Relaxed structures: F-43m GaSb(110) on F-43m NbFeSb(110)

1 cell of GaSb(110) on 1 of NbFeSb(110), with [1-10] along [1-10]; the film is strained by −3.3% and −3.3% in the plane and +2.2% along its normal. The learned potential PET-MAD placed the film on the substrate, for up to three pairs of terminations. DFT then relaxed up to 6 Å on each side of the interface, with the rest of the substrate held and the rest of the film rigid, and the same atoms of each slab alone.

The interface (11 Fe, 11 Ga, 11 Nb and 22 Sb atoms), relaxed in r2SCAN+rVV10:
55
Lattice="4.1792 0 0 0 5.9102 0 0 0 60.48" pbc="T T F"
Sb 4.176 3.039 7.414
Nb 4.178 0.054 7.706
Fe 2.092 1.48 7.768
Nb 2.09 2.962 9.609
Sb 2.09 0.003 9.744
Fe 0 4.489 9.674
Sb 4.178 2.97 11.746
Nb 0.001 0.015 11.804
Fe 2.089 1.488 11.812
Sb 2.09 0 13.867
Nb 2.09 2.955 13.867
Fe 0 4.433 13.867
Nb 0 0 15.957
Fe 2.09 1.478 15.957
Sb 0 2.955 15.957
Sb 2.09 0 18.047
Nb 2.09 2.955 18.047
Fe 0 4.433 18.047
Nb 0 0 20.136
Fe 2.09 1.478 20.136
Sb 0 2.955 20.136
Sb 2.09 0 22.226
Nb 2.09 2.955 22.226
Fe 0 4.433 22.226
Nb 0 0.008 24.304
Fe 2.089 1.481 24.302
Sb 0 2.963 24.325
Nb 2.089 2.962 26.425
Fe 4.179 4.451 26.429
Sb 2.089 5.899 26.371
Fe 2.089 1.449 28.383
Nb 4.178 0.045 28.487
Sb 4.179 2.96 28.519
Sb 2.088 0.297 30.608
Ga 4.178 4.495 30.751
Ga 2.087 1.614 32.875
Sb 4.177 3.155 32.947
Sb 2.087 0.243 35.116
Ga 4.176 4.624 35.131
Ga 2.087 1.661 37.329
Sb 4.176 3.192 37.328
Sb 2.086 0.237 39.536
Ga 4.177 4.616 39.536
Ga 2.087 1.661 41.743
Sb 4.176 3.192 41.743
Sb 2.086 0.237 43.95
Ga 4.177 4.616 43.951
Ga 2.087 1.661 46.158
Sb 4.176 3.192 46.157
Ga 4.177 4.634 48.336
Sb 2.087 0.262 48.389
Sb 4.173 3.183 50.514
Ga 2.086 1.625 50.685
Ga 4.17 5.09 52.274
Sb 2.081 0.474 53.09

The strained slab of F-43m GaSb(110) alone (11 Ga and 11 Sb atoms), relaxed in r2SCAN+rVV10:
22
Lattice="4.1792 0 0 0 5.9102 0 0 0 35.84" pbc="T T F"
Sb 2.075 0.492 6.556
Ga 4.165 5.1 7.369
Ga 2.08 1.635 8.972
Sb 4.169 3.193 9.137
Sb 2.08 0.273 11.261
Ga 4.17 4.644 11.33
Ga 2.081 1.669 13.507
Sb 4.17 3.2 13.506
Sb 2.081 0.244 15.714
Ga 4.171 4.624 15.714
Ga 2.081 1.669 17.921
Sb 4.17 3.2 17.921
Sb 2.081 0.244 20.128
Ga 4.171 4.624 20.129
Ga 2.081 1.669 22.336
Sb 4.17 3.2 22.336
Ga 4.171 4.641 24.514
Sb 2.082 0.269 24.567
Sb 4.168 3.19 26.692
Ga 2.08 1.632 26.863
Ga 4.165 5.097 28.452
Sb 2.075 0.481 29.268
